Relaxed point defects in Si6S2O11 (C2)

Each is one defect in a periodic cell, named by the atoms that it adds and removes. Nearby atoms may have rearranged, and its site needn't be the most stable one. Unless it was free, the lattice is the bulk crystal's, which may come from another functional.

One Si vacancy (O44S8Si23, charge -4), loosely relaxed in r2SCAN:
75
Lattice="0 -10.0078 0 8.9673 -5.0039 -0.049 -2.2897 0 13.7018" pbc="T T T"
O 2.611 -8.193 0.075
O 6.92 -5.975 0.087
O 0.061 -2.471 0.148
O 6.997 -10.896 0.176
O 2.6 -3.193 0.2
O 0.059 -7.522 0.343
Si 7.433 -7.46 0.432
Si 3.049 -9.692 0.527
Si 3.022 -4.719 0.513
Si 7.464 -12.358 0.704
O 7.059 -8.002 1.87
O 3.003 -9.846 2.083
O 3.042 -4.971 2.07
O 7.26 -12.513 2.249
O 7.031 -5.703 3.225
Si 7.001 -7.233 3.396
O 4.547 -11.238 3.628
Si 3.082 -10.404 3.661
Si 2.968 -4.965 3.701
Si 7.802 -12.31 3.826
O 7.896 -10.626 3.9
O 1.975 -11.389 4.09
O 8.238 -8.046 4.149
O 5.649 -7.862 4.101
O 3.398 -6.431 4.142
O 1.441 -4.621 4.109
O 4.008 -3.842 4.205
O 0.161 -7.959 4.288
O 3.382 -9.035 4.512
Si -0.118 -4.475 4.539
Si 4.82 -12.502 4.593
O 6.41 -12.688 4.655
Si 4.212 -7.687 4.823
S 4.308 -12.135 6.679
S -0.058 -4.712 6.715
S 6.824 -10.13 6.849
S 2.246 -2.69 6.765
S 4.353 -7.257 6.877
S 7.196 -5.01 6.875
S 1.695 -8.055 7.041
S 0.342 -9.755 7.295
Si 2.14 -2.358 8.844
Si 6.712 -9.73 8.902
Si 6.741 -4.704 8.877
Si 2.118 -7.438 9.034
O 2.738 -10.902 9.164
O 7.135 -13.193 9.318
O 7.096 -8.212 9.303
O 2.71 -5.939 9.295
O 5.176 -4.899 9.283
O 5.215 -10.029 9.425
O 0.632 -2.427 9.44
O 3.044 -3.383 9.722
O -1.217 -5.669 9.786
O 3.133 -8.418 9.873
O 0.716 -7.463 9.888
Si 3.703 -4.84 9.919
O -1.386 -0.694 9.932
Si 3.704 -9.917 9.969
Si -0.836 -2.2 10.063
Si -0.842 -7.202 10.15
O 3.699 -10.4 11.512
O 3.828 -5.049 11.519
O -0.792 -2.535 11.645
O -1.13 -7.427 11.72
O 4.408 -8.441 13.05
Si 3.749 -9.913 13.053
Si 3.727 -4.849 13.118
Si -0.773 -2.207 13.229
Si -0.855 -7.213 13.288
O 4.286 -13.409 13.534
O -0.266 -10.703 13.455
O -0.365 -5.687 13.51
O 2.173 -4.991 13.538
O 2.247 -9.932 13.625

One Si vacancy (O44S8Si23, charge -3, atomic moments summing to 0.7 μB), loosely relaxed in r2SCAN:
75
Lattice="0 -10.0078 0 8.9673 -5.0039 -0.049 -2.2897 0 13.7018" pbc="T T T"
O 6.549 -13.352 -0.01
O 2.594 -8.218 0.033
O 7.017 -5.913 0.132
O 2.64 -3.213 0.052
O 0.059 -7.455 0.248
O 0.095 -2.506 0.152
O 6.977 -10.844 0.388
Si 3.025 -9.726 0.446
Si 7.484 -7.415 0.482
Si 3.021 -4.727 0.462
Si 7.52 -12.322 0.786
O 2.923 -9.926 1.998
O 7.158 -7.864 1.959
O 2.909 -4.903 2.036
O 7.521 -12.589 2.335
Si 7.016 -7.213 3.508
O 6.984 -5.675 3.536
O 4.506 -11.272 3.563
Si 3.024 -10.478 3.563
Si 2.925 -4.942 3.66
Si 7.791 -12.321 3.951
O 1.939 -11.466 4.044
O 7.941 -10.658 3.962
O 3.364 -6.441 4.036
O 5.611 -7.923 4.071
O 1.435 -4.632 4.176
O 3.992 -3.87 4.203
O 8.202 -8.072 4.278
O 3.276 -9.066 4.386
Si 4.766 -12.506 4.578
O 0.084 -7.978 4.646
Si 4.131 -7.741 4.637
Si -0.112 -4.486 4.631
O 6.355 -12.687 4.659
S -0.307 -9.642 6.395
S 4.262 -12.046 6.648
S 6.823 -10.19 6.842
S 4.231 -7.415 6.778
S 6.77 -5.265 6.787
S -0.061 -4.741 6.787
S 2.194 -2.5 6.797
S 2.192 -7.966 7.148
Si 6.739 -4.728 8.812
Si 6.71 -9.742 8.885
Si 2.182 -2.302 8.89
O 7.196 -13.212 9.153
O 7.118 -8.21 9.207
Si 2.237 -7.406 9.171
O 2.699 -10.835 9.318
O 5.208 -9.998 9.414
O 2.784 -5.908 9.432
O 5.236 -4.933 9.401
O 0.679 -2.485 9.461
O 3.15 -3.33 9.685
O 0.73 -7.49 9.758
O -1.224 -5.686 9.771
O -1.244 -0.679 9.76
Si 3.767 -4.776 10.016
Si -0.816 -2.213 9.991
Si 3.751 -9.9 10.088
O 3.193 -8.382 10.072
Si -0.829 -7.23 10.057
O 3.875 -10.412 11.616
O -1.091 -7.505 11.623
O 3.861 -4.906 11.616
O -0.896 -2.529 11.569
Si 3.784 -9.903 13.154
O 4.382 -8.407 13.175
Si -0.839 -7.227 13.192
Si 3.766 -4.797 13.221
Si -0.777 -2.23 13.151
O -0.271 -10.721 13.341
O -0.303 -5.715 13.396
O 2.24 -9.952 13.594
O 2.226 -5.036 13.641

One S vacancy (O44S7Si24, charge -2), loosely relaxed in r2SCAN:
75
Lattice="0 -10.0078 0 8.9673 -5.0039 -0.049 -2.2897 0 13.7018" pbc="T T T"
O 7.102 -10.881 0.077
O 2.627 -8.343 0.117
O 6.983 -5.868 0.214
O 2.573 -3.331 0.223
O 4.482 -5.089 0.296
O 0.112 -2.437 0.265
Si 7.521 -12.394 0.435
Si 3.144 -9.846 0.4
Si 7.503 -7.36 0.508
Si 2.932 -4.823 0.717
O 7.508 -12.577 2.016
O 3.082 -10.105 1.992
O 7.273 -7.689 2.063
O 2.63 -4.97 2.29
Si 7.198 -12.145 3.551
Si 2.813 -9.732 3.563
Si 7.245 -7.195 3.604
O 5.617 -12.222 3.731
O 7.755 -5.67 3.732
O 7.786 -10.654 3.806
O 3.285 -8.191 3.775
O 1.219 -9.764 3.895
Si 2.641 -4.639 3.909
O 5.722 -7.288 4.083
O 3.215 -3.165 4.085
O 8.097 -13.178 4.416
O 3.653 -10.699 4.495
O 8.197 -8.137 4.481
O 3.649 -5.726 4.544
Si -0.241 -9.649 4.595
O 1.166 -4.867 4.556
Si 4.227 -7.21 4.654
Si 4.341 -12.182 4.818
Si -0.409 -4.664 4.917
S 7.403 -10.347 6.577
S 4.909 -12.573 6.688
S -0.101 -10.156 6.67
S 4.352 -7.818 6.672
S 2.261 -7.949 6.884
S 6.813 -5.536 6.964
S 1.503 -3.225 7.303
Si 7.129 -9.792 8.659
Si 2.338 -7.511 8.957
Si 6.744 -4.93 9.017
Si 2.253 -2.461 8.99
O 3.065 -11.019 9.058
O 5.569 -9.967 9.145
O -1.332 -3.329 9.166
O 7.226 -13.411 9.271
O 2.782 -6.004 9.3
O 0.85 -7.804 9.514
O -0.981 -5.887 9.544
O 3.442 -8.473 9.636
O 5.268 -5.185 9.63
Si 4.052 -9.98 9.755
O 3.312 -3.425 9.83
O -1.173 -0.828 9.904
Si -0.652 -7.403 9.957
Si 3.722 -4.938 10.068
O 1.025 -2.243 10.116
Si -0.564 -2.306 10.15
O 4.065 -10.229 11.38
O -0.715 -7.496 11.566
O 3.527 -5.245 11.666
O -0.988 -2.732 11.669
Si 3.869 -9.881 12.939
Si -0.741 -7.341 13.159
Si 3.612 -4.887 13.232
Si -0.76 -2.338 13.207
O -0.155 -10.856 13.344
O 4.387 -8.381 13.271
O 4.167 -13.39 13.432
O 2.339 -10.018 13.473
O -0.317 -5.851 13.611
O -2.238 -7.687 13.655

One S vacancy (O44S7Si24, charge -1, atomic moments summing to 0.6 μB), loosely relaxed in r2SCAN:
75
Lattice="0 -10.0078 0 8.9673 -5.0039 -0.049 -2.2897 0 13.7018" pbc="T T T"
O 2.578 -8.342 0.138
O 0.082 -2.393 0.138
O 7.056 -10.866 0.153
O 2.529 -3.333 0.234
O 6.954 -5.828 0.298
O 4.444 -5.088 0.289
Si 7.467 -12.396 0.445
Si 3.12 -9.842 0.377
Si 7.511 -7.319 0.531
Si 2.88 -4.844 0.669
O 7.406 -12.661 2.022
O 3.055 -10.129 1.97
O 7.407 -7.677 2.097
O 2.522 -5.05 2.232
Si 2.793 -9.745 3.533
Si 7.149 -12.224 3.553
Si 7.23 -7.2 3.628
O 5.58 -12.371 3.83
O 7.658 -10.699 3.794
O 3.282 -8.221 3.77
O 7.769 -5.7 3.822
Si 2.524 -4.702 3.833
O 1.217 -9.771 3.913
O 5.671 -7.227 3.986
O 3.075 -3.202 3.99
O 8.094 -13.193 4.44
O 3.627 -10.742 4.459
O 3.555 -5.736 4.515
O 1.06 -4.9 4.523
Si -0.226 -9.658 4.635
O 8.051 -8.198 4.585
Si 4.199 -7.196 4.617
Si 4.201 -12.256 4.721
Si -0.516 -4.735 4.898
S 4.38 -7.77 6.649
S 4.613 -12.73 6.665
S 7.526 -10.526 6.656
S -0.084 -10.12 6.716
S 2.298 -7.949 6.926
S 6.827 -5.53 6.968
S 1.913 -3.052 7.194
Si 7.203 -9.794 8.674
Si 2.38 -7.458 8.993
Si 6.781 -4.923 9.019
Si 2.424 -2.366 9.048
O 3.202 -10.939 9.118
O -1.168 -3.331 9.059
O 7.285 -13.4 9.196
O 5.649 -9.868 9.179
O 2.805 -5.927 9.283
O 0.903 -7.766 9.577
O -0.951 -5.881 9.606
O 3.512 -8.381 9.687
O 5.313 -5.162 9.655
Si 4.152 -9.868 9.829
O 3.402 -3.385 9.886
O -1.131 -0.826 9.893
Si -0.626 -7.414 9.976
O 1.087 -2.212 9.993
Si 3.77 -4.923 10.109
Si -0.501 -2.297 10.109
O 4.159 -10.151 11.437
O -0.787 -7.594 11.566
O -0.887 -2.771 11.612
O 3.545 -5.272 11.686
Si 3.867 -9.841 12.995
Si -0.791 -7.359 13.153
Si -0.755 -2.337 13.159
O -0.147 -10.859 13.292
Si 3.589 -4.881 13.254
O 4.121 -13.367 13.394
O 2.315 -9.993 13.446
O 4.34 -8.34 13.354
O -0.344 -5.85 13.512
O -2.281 -7.666 13.691

One interstitial Si atom (O44S8Si25, charge +2), loosely relaxed in r2SCAN:
77
Lattice="0 -10.0078 0 8.9673 -5.0039 -0.049 -2.2897 0 13.7018" pbc="T T T"
O 2.607 -3.299 0.047
O 0.06 -2.588 0.166
O 6.988 -5.903 0.277
O 6.908 -10.898 0.386
O 2.491 -8.301 0.376
Si 2.989 -4.818 0.417
Si 7.456 -12.406 0.525
Si 3.012 -9.821 0.508
Si 7.478 -7.418 0.493
O 2.898 -4.997 2.025
O 7.491 -12.741 2.109
O 3.111 -10.174 2.082
O 7.295 -7.773 2.084
Si 7.123 -7.123 3.521
Si 2.769 -4.492 3.527
Si 3.043 -9.786 3.631
Si 7.554 -12.351 3.652
O 8.024 -5.817 3.729
O 3.612 -3.147 3.782
O 8.118 -10.835 3.867
O 3.371 -8.221 3.871
O 1.209 -4.136 3.889
O 5.616 -6.836 3.977
O 1.569 -10.131 4.207
O 6.103 -12.437 4.337
O 4.136 -10.664 4.443
O -0.384 -8.333 4.457
O 3.266 -5.673 4.505
Si 0.055 -9.867 4.63
O 7.716 -8.304 4.598
Si 4.135 -7.024 4.624
Si -0.155 -4.569 4.56
Si 4.554 -12.201 4.677
Si 7.364 -8.011 6.593
S -0.11 -10.385 6.7
S 4.443 -7.435 6.705
S 0.099 -4.76 6.739
S 4.399 -12.699 6.757
S 6.81 -4.959 6.765
S 6.949 -10.4 6.909
S 2.325 -2.738 6.908
S 2.481 -8.182 7.026
Si 6.737 -4.804 8.903
Si 2.282 -2.415 9.041
Si 6.812 -9.95 9.075
Si 2.324 -7.514 9.055
O 7.277 -8.405 9.158
O 7.183 -13.323 9.31
O 2.774 -10.923 9.317
O 2.769 -5.979 9.255
O 5.277 -10.128 9.415
O 5.248 -5.131 9.367
O 0.774 -7.689 9.453
O 0.764 -2.625 9.519
O -1.177 -0.853 9.567
O 3.269 -3.449 9.763
O -1.114 -5.873 9.897
O 3.297 -8.434 9.97
Si 3.777 -4.963 10.011
Si -0.738 -2.332 10.019
Si 3.808 -9.961 10.095
Si -0.668 -7.43 10.116
O 3.925 -10.386 11.63
O 3.834 -5.253 11.584
O -0.944 -2.54 11.579
O -0.647 -7.764 11.672
Si 3.727 -9.925 13.166
Si -0.791 -7.358 13.229
Si 3.712 -4.919 13.16
Si -0.804 -2.296 13.178
O 4.264 -8.416 13.346
O -0.36 -5.819 13.432
O 4.161 -13.411 13.469
O -0.338 -10.793 13.475
O 2.171 -10.006 13.543
O 6.647 -12.561 13.629
O 2.191 -5.153 13.627

One interstitial O atom (O45S8Si24, charge -2), loosely relaxed in r2SCAN:
77
Lattice="0 -10.0078 0 8.9673 -5.0039 -0.049 -2.2897 0 13.7018" pbc="T T T"
O -0.007 -7.416 0.039
O 6.953 -10.76 0.098
O 4.494 -9.851 0.078
O 4.46 -4.842 0.105
O 6.933 -5.748 0.161
O 2.499 -8.172 0.32
Si 7.4 -12.281 0.379
Si 7.427 -7.271 0.431
O 2.479 -3.163 0.357
Si 2.964 -9.698 0.552
Si 2.937 -4.687 0.628
O 7.123 -12.666 1.901
O 7.235 -7.654 1.939
O 2.809 -10.057 2.099
O 2.824 -5.037 2.176
O 0.15 -3.651 3.318
Si 7.46 -12.603 3.496
Si 7.549 -7.933 3.568
Si 2.917 -9.756 3.688
O -0.405 -6.489 3.822
Si 2.921 -4.771 3.785
O 8.05 -14.056 3.861
O 3.379 -8.227 3.915
O 5.951 -7.412 3.988
O 3.483 -3.246 3.983
O 6.041 -12.432 4.261
O 4.038 -10.734 4.293
O 1.476 -10.051 4.34
O 7.261 -9.389 4.342
O 4.093 -5.717 4.351
Si -0.08 -4.934 4.366
O -0.728 -1.591 4.386
Si 4.519 -7.251 4.579
O 1.602 -5.176 4.569
Si 4.507 -12.224 4.695
Si -0.096 -10.194 4.699
S 4.406 -7.632 6.716
S -0.111 -4.988 6.7
S 4.409 -12.436 6.815
S -0.16 -9.805 6.817
S 2.3 -7.832 6.838
S 2.32 -2.948 6.894
S 6.8 -10.267 6.958
S 6.775 -5.394 7
Si 2.21 -7.334 8.882
Si 2.168 -2.33 8.899
Si 6.711 -9.828 8.993
Si 6.668 -4.808 9.03
O 2.689 -10.828 9.148
O 2.69 -5.818 9.162
O 7.167 -13.304 9.314
O 7.113 -8.302 9.375
O 0.707 -7.519 9.441
O 0.633 -2.437 9.365
O 5.19 -10.061 9.51
O 5.142 -4.947 9.526
O 3.206 -8.305 9.727
O 3.087 -3.296 9.841
O -1.257 -5.77 9.919
Si 3.666 -9.837 9.958
Si 3.613 -4.814 10.009
O -1.348 -0.77 9.978
Si -0.756 -7.293 10.072
Si -0.794 -2.287 10.085
O 3.51 -10.164 11.531
O 3.494 -5.212 11.567
O -0.7 -7.597 11.658
O -0.621 -2.622 11.653
Si 3.649 -9.739 13.08
Si 3.62 -4.767 13.114
O 4.223 -13.272 13.151
O 4.238 -8.246 13.178
Si -0.79 -7.198 13.219
Si -0.776 -2.202 13.203
O -0.272 -10.683 13.387
O -0.307 -5.677 13.459
O 6.664 -7.355 13.601

One interstitial S atom (O44S9Si24, charge +2), loosely relaxed in r2SCAN:
77
Lattice="0 -10.0078 0 8.9673 -5.0039 -0.049 -2.2897 0 13.7018" pbc="T T T"
O 4.469 -4.904 0.133
Si 7.473 -7.093 0.246
O 4.506 -9.718 0.281
O 2.351 -8.213 0.336
Si 7.466 -12.16 0.447
O 6.97 -10.623 0.391
O 2.412 -3.267 0.42
Si 2.913 -9.709 0.508
Si 2.909 -4.801 0.518
O 7.272 -7.3 1.83
O 7.669 -12.588 1.995
O 2.546 -10.134 2.019
O 2.685 -5.333 2.039
Si 7.497 -7.311 3.397
Si 7.492 -12.468 3.576
Si 2.92 -9.972 3.553
Si 2.82 -5.043 3.606
O 3.345 -3.536 3.828
O -0.372 -3.448 3.775
O 4.049 -11.064 3.911
O 3.571 -8.527 3.887
O 8.024 -5.894 3.934
O 5.975 -12.878 3.992
O 7.773 -10.953 4.093
O 6.086 -7.643 4.145
O 3.957 -5.987 4.276
Si 4.458 -12.534 4.362
O 1.586 -10.151 4.435
O -0.415 -8.396 4.396
O 1.405 -5.268 4.38
Si 4.55 -7.446 4.519
Si -0.132 -4.826 4.555
Si 0.035 -9.895 4.771
S 4.38 -12.61 6.538
S 4.864 -10.029 6.616
S -0.574 -4.211 6.607
S 4.53 -7.681 6.73
S 2.342 -2.306 6.707
S -0.048 -10.224 6.877
S 2.487 -7.951 6.936
S 6.847 -5.473 7.013
S 6.832 -10.458 7.145
Si 2.309 -2.227 8.868
Si 2.421 -7.409 9.038
Si 6.796 -4.882 9.073
O 7.315 -13.363 9.2
O 2.843 -5.873 9.19
O 2.818 -10.779 9.307
Si 6.834 -9.884 9.31
O 0.804 -2.513 9.332
O 7.276 -8.357 9.351
O 0.892 -7.668 9.432
O 3.365 -3.315 9.375
O 5.298 -5.052 9.626
O 5.364 -10.167 9.847
O 3.468 -8.325 9.855
O -1.005 -5.885 9.861
O -1.157 -0.832 9.945
Si -0.582 -7.448 10.046
Si 3.744 -4.768 9.958
Si -0.61 -2.341 10.097
Si 3.796 -9.873 10.21
O 3.409 -4.784 11.517
O -0.597 -7.782 11.599
O -0.485 -2.765 11.632
O 3.54 -10.206 11.749
Si -0.817 -7.248 13.105
Si 3.582 -4.586 13.109
O -0.108 -10.769 13.243
O 4.237 -8.169 13.207
Si -0.697 -2.261 13.16
Si 3.659 -9.673 13.276
O -0.279 -5.733 13.252
O 6.582 -12.324 13.39
O 4.053 -13.089 13.454
O -2.256 -2.293 13.549
O 4.73 -5.595 13.602

One interstitial S atom (O44S9Si24, charge -2), loosely relaxed in r2SCAN:
77
Lattice="0 -10.0078 0 8.9673 -5.0039 -0.049 -2.2897 0 13.7018" pbc="T T T"
O 0.046 -2.533 0.043
O 6.985 -10.7 0.124
O 4.445 -9.817 0.071
O 4.626 -4.916 0.126
O 7.122 -5.737 0.157
Si 7.632 -12.173 0.348
O 2.57 -3.257 0.253
O 2.331 -8.285 0.364
Si 7.489 -7.277 0.444
Si 2.917 -9.776 0.565
Si 3.092 -4.749 0.568
O 8.041 -12.431 1.857
O 7.341 -7.592 2.007
O 2.802 -10.162 2.111
O 2.871 -5.084 2.114
S 5.279 -12.442 2.328
Si 7.199 -12.309 3.403
Si 7.445 -7.339 3.598
Si 2.92 -9.853 3.696
Si 2.868 -4.836 3.718
O 7.753 -10.768 3.785
O 3.45 -8.326 3.879
O 7.917 -5.836 3.892
O -0.594 -8.301 4.13
O 5.976 -7.578 4.213
O 1.387 -5.213 4.243
O 3.24 -3.349 4.15
O 1.434 -9.984 4.297
O 3.977 -5.839 4.337
O -0.446 -3.336 4.282
Si 4.556 -12.348 4.433
O 3.93 -10.814 4.455
Si -0.114 -9.712 4.635
Si -0.15 -4.896 4.636
Si 4.453 -7.334 4.659
O 6.158 -12.506 4.795
S 4.322 -12.671 6.752
S -0.133 -9.949 6.769
S 2.333 -7.827 6.835
S 4.43 -7.666 6.755
S -0.192 -5.117 6.774
S 6.775 -5.332 6.937
S 2.251 -2.912 6.918
S 6.712 -10.594 7.014
Si 2.21 -7.292 8.866
Si 2.224 -2.369 8.923
Si 6.667 -9.908 9.007
Si 6.709 -4.866 8.994
O 2.655 -10.839 9.213
O 7.183 -8.388 9.234
O 0.649 -7.433 9.198
O 2.702 -5.801 9.23
O 7.185 -13.381 9.376
O 5.147 -10.003 9.537
O 5.197 -5.074 9.498
O 0.716 -2.577 9.474
O 3.126 -8.303 9.742
O 3.227 -3.288 9.826
O -1.271 -0.862 9.858
Si 3.618 -9.823 9.999
Si -0.717 -7.335 10.036
O -1.349 -5.847 9.993
Si 3.7 -4.814 10.028
Si -0.768 -2.386 10.038
O 3.505 -10.101 11.577
O -0.328 -7.684 11.563
O 3.65 -5.138 11.605
O -0.757 -2.705 11.618
O 6.701 -12.221 13.149
Si 3.629 -9.729 13.14
Si -0.675 -7.233 13.079
Si 3.785 -4.724 13.165
Si -0.754 -2.31 13.178
O 4.36 -13.245 13.302
O 4.186 -8.213 13.302
O -0.28 -10.788 13.379
O -0.078 -5.766 13.37

One interstitial S atom (O44S9Si24, charge -4, atomic moments summing to 1.4 μB), loosely relaxed in r2SCAN:
77
Lattice="0 -10.0078 0 8.9673 -5.0039 -0.049 -2.2897 0 13.7018" pbc="T T T"
O 6.927 -13.849 0.061
O 6.336 -11.314 0.093
O 4.529 -4.841 0.123
O 2.201 -8.244 0.329
O 2.52 -3.218 0.272
Si 7.471 -12.387 0.501
Si 3.051 -9.606 0.481
Si 7.708 -7.756 0.517
Si 2.964 -4.748 0.49
S -0.231 -4.454 1.403
O 2.871 -5.166 2.04
O 7.745 -12.445 2.09
O 3.103 -9.934 2.053
O 7.264 -7.139 2.059
Si 7.504 -7.125 3.621
Si 2.977 -4.763 3.591
Si 7.583 -12.22 3.68
Si 3.082 -9.741 3.656
O 3.524 -3.258 3.806
O 6.04 -12.538 4.034
O 8.01 -5.646 4.041
O 1.566 -9.938 4.124
O 3.605 -8.273 4.086
O 7.949 -10.738 4.204
O 4.085 -5.737 4.234
O 4.102 -10.807 4.272
O 1.546 -4.991 4.286
O -0.38 -3.138 4.304
O 6.087 -7.438 4.364
O -0.353 -8.198 4.477
Si 4.555 -12.316 4.66
Si 0.039 -4.62 4.75
Si 0.119 -9.71 4.847
Si 4.569 -7.17 4.784
S 4.561 -12.61 6.704
S 2.057 -3.288 6.792
S 6.55 -10.268 6.936
S 0.317 -10.022 6.873
S 2.308 -7.839 6.869
S 4.412 -7.139 6.905
S 6.602 -5.547 6.926
S 0.119 -4.57 6.902
Si 2.091 -2.525 8.776
Si 2.078 -7.425 8.918
Si 6.601 -4.979 8.906
O 2.608 -11.011 9.002
Si 6.513 -9.89 8.956
O 7.039 -13.45 9.232
O 0.516 -7.496 9.274
O 7.039 -8.411 9.389
O 2.628 -5.974 9.368
O 0.607 -2.645 9.401
O 5.013 -10.046 9.548
O 5.124 -5.16 9.553
O 3.118 -3.421 9.66
O 2.881 -8.518 9.806
Si 3.465 -10.019 9.946
O -1.519 -5.91 9.878
O -1.333 -0.876 9.852
Si -0.924 -7.4 9.971
Si 3.624 -4.901 10.053
Si -0.843 -2.398 10.06
O 3.304 -10.462 11.487
O -0.709 -7.73 11.542
O 3.572 -4.994 11.639
O -0.684 -2.657 11.637
Si 3.65 -9.95 13.003
O 4.685 -8.756 12.975
Si -0.856 -7.201 13.066
O -0.11 -5.78 13.214
Si -0.721 -2.177 13.183
O 0.063 -10.764 13.318
Si 3.735 -5.096 13.256
O 6.55 -12.196 13.36
O 2.258 -9.406 13.65
O 4.318 -6.503 13.616
O -2.216 -1.913 13.649

One interstitial S atom (O44S9Si24, charge -1, atomic moments summing to 0.6 μB), loosely relaxed in r2SCAN:
77
Lattice="0 -10.0078 0 8.9673 -5.0039 -0.049 -2.2897 0 13.7018" pbc="T T T"
O 4.496 -9.739 0.095
O 7 -10.743 0.158
O 7.175 -5.749 0.198
O 4.675 -4.951 0.192
O 2.669 -3.223 0.189
O 0.138 -2.506 0.15
Si 7.647 -12.224 0.29
O 2.352 -8.249 0.359
Si 7.561 -7.286 0.488
Si 2.955 -9.733 0.555
Si 3.129 -4.722 0.556
O 7.999 -12.586 1.803
O 7.373 -7.633 2.042
S 5.224 -12.304 2.065
O 2.791 -10.132 2.102
O 2.854 -5.016 2.106
Si 7.203 -12.336 3.311
Si 7.428 -7.384 3.63
O 7.769 -10.8 3.657
Si 2.872 -9.859 3.69
Si 2.881 -4.855 3.707
O 3.417 -8.359 3.941
O 7.883 -5.876 3.935
Si 4.553 -12.308 4.008
O -0.65 -8.325 4.13
O 5.95 -7.633 4.213
O 3.34 -3.389 4.175
O 1.393 -10.012 4.3
O 3.975 -5.875 4.306
O 1.4 -5.198 4.256
O 3.869 -10.884 4.42
O -0.493 -3.386 4.368
O 6.048 -12.532 4.611
Si -0.155 -9.731 4.64
Si -0.167 -4.959 4.595
Si 4.443 -7.361 4.676
S -0.235 -5.433 6.685
S -0.188 -9.913 6.784
S 4.439 -7.625 6.781
S 2.351 -7.868 6.859
S 6.703 -5.183 6.944
S 4.33 -12.609 7.038
S 6.661 -10.45 6.952
S 2.353 -2.883 7.024
Si 2.212 -7.321 8.887
Si 6.671 -9.862 8.989
Si 6.662 -4.802 9.03
Si 2.195 -2.362 9.069
O 7.138 -8.333 9.231
O 0.647 -7.493 9.18
O 2.674 -5.812 9.231
O 2.645 -10.84 9.299
O 7.14 -13.322 9.419
O 5.151 -10.014 9.502
O 5.15 -5.026 9.519
O 0.657 -2.542 9.489
O 3.144 -8.3 9.781
O -1.306 -0.812 9.847
O -1.29 -5.8 9.903
Si 3.647 -9.815 10.039
Si -0.705 -7.304 10.027
O 3.13 -3.333 9.965
Si 3.655 -4.855 10.088
Si -0.826 -2.337 10.057
O 3.579 -10.106 11.61
O -0.294 -7.611 11.553
O 3.635 -5.261 11.64
O -0.824 -2.66 11.629
O 6.73 -12.203 13.134
Si -0.644 -7.195 13.074
O 4.391 -13.29 13.218
Si 3.687 -9.723 13.172
Si 3.814 -4.78 13.179
Si -0.706 -2.273 13.188
O 4.3 -8.231 13.313
O -0.209 -10.753 13.351
O -0.06 -5.728 13.373

One interstitial S atom (O44S9Si24, charge -3, atomic moments summing to 0.7 μB), loosely relaxed in r2SCAN:
77
Lattice="0 -10.0078 0 8.9673 -5.0039 -0.049 -2.2897 0 13.7018" pbc="T T T"
O 6.307 -11.398 -0.025
O 6.05 -6.454 0.054
O 6.903 -3.917 0.154
O 2.15 -8.284 0.424
Si 7.435 -12.43 0.45
Si 2.786 -9.775 0.522
Si 7.161 -7.64 0.542
Si 2.917 -4.648 0.493
O 2.074 -3.279 0.482
O 7.764 -6.645 1.854
O 7.821 -12.293 2.004
O 3.12 -5.086 2.026
O 2.98 -10.091 2.086
S 6.64 -9.059 2.061
Si 7.56 -7.308 3.345
Si 7.685 -12.228 3.613
Si 3.141 -4.765 3.613
Si 3.136 -9.795 3.664
O 3.642 -8.278 3.928
O 3.648 -3.259 3.86
O 6.154 -12.523 3.994
O -0.189 -3.242 4.03
O 8.104 -5.879 4.139
O 8.17 -10.824 4.225
O 1.681 -5.029 4.226
O 4.214 -10.792 4.3
O -0.284 -8.33 4.268
O 4.185 -5.77 4.293
O 1.695 -10.014 4.359
O 6.208 -7.406 4.354
Si 4.693 -12.298 4.667
Si 0.136 -9.817 4.747
Si 4.67 -7.259 4.668
Si 0.187 -4.627 4.72
S 4.763 -12.643 6.704
S 4.475 -7.519 6.788
S 2.116 -3.143 6.787
S 0.076 -9.892 6.906
S 2.369 -7.713 6.86
S 0.179 -4.452 6.864
S 6.782 -10.328 6.992
S 7.003 -5.458 6.977
Si 2.186 -2.456 8.77
O 2.75 -10.944 8.871
Si 2.228 -7.381 8.944
Si 6.679 -9.879 9.007
Si 6.767 -4.893 8.996
O 7.182 -13.377 9.338
O 0.676 -7.502 9.332
O 7.172 -8.37 9.385
O 2.751 -5.923 9.38
O 5.224 -5.087 9.406
O 0.727 -2.536 9.474
O 5.174 -10.078 9.578
O 3.102 -8.479 9.737
O 3.212 -3.359 9.663
Si 3.602 -10.016 9.887
O -1.31 -5.838 9.958
Si 3.755 -4.831 10.015
O -1.25 -0.839 9.957
Si -0.749 -7.339 10.059
Si -0.736 -2.369 10.132
O 3.299 -10.539 11.37
O -0.555 -7.686 11.626
O 3.824 -4.975 11.606
O -0.638 -2.653 11.713
Si 3.424 -10.072 12.937
O 4.301 -8.756 12.979
Si -0.859 -7.23 13.147
Si 3.58 -4.982 13.211
Si -1.09 -2.282 13.238
O 6.513 -12.189 13.309
O 1.886 -9.869 13.431
O 6.312 -7.449 13.357
O -0.226 -5.774 13.407
O 2.061 -4.459 13.481
O -0.583 -10.783 13.565
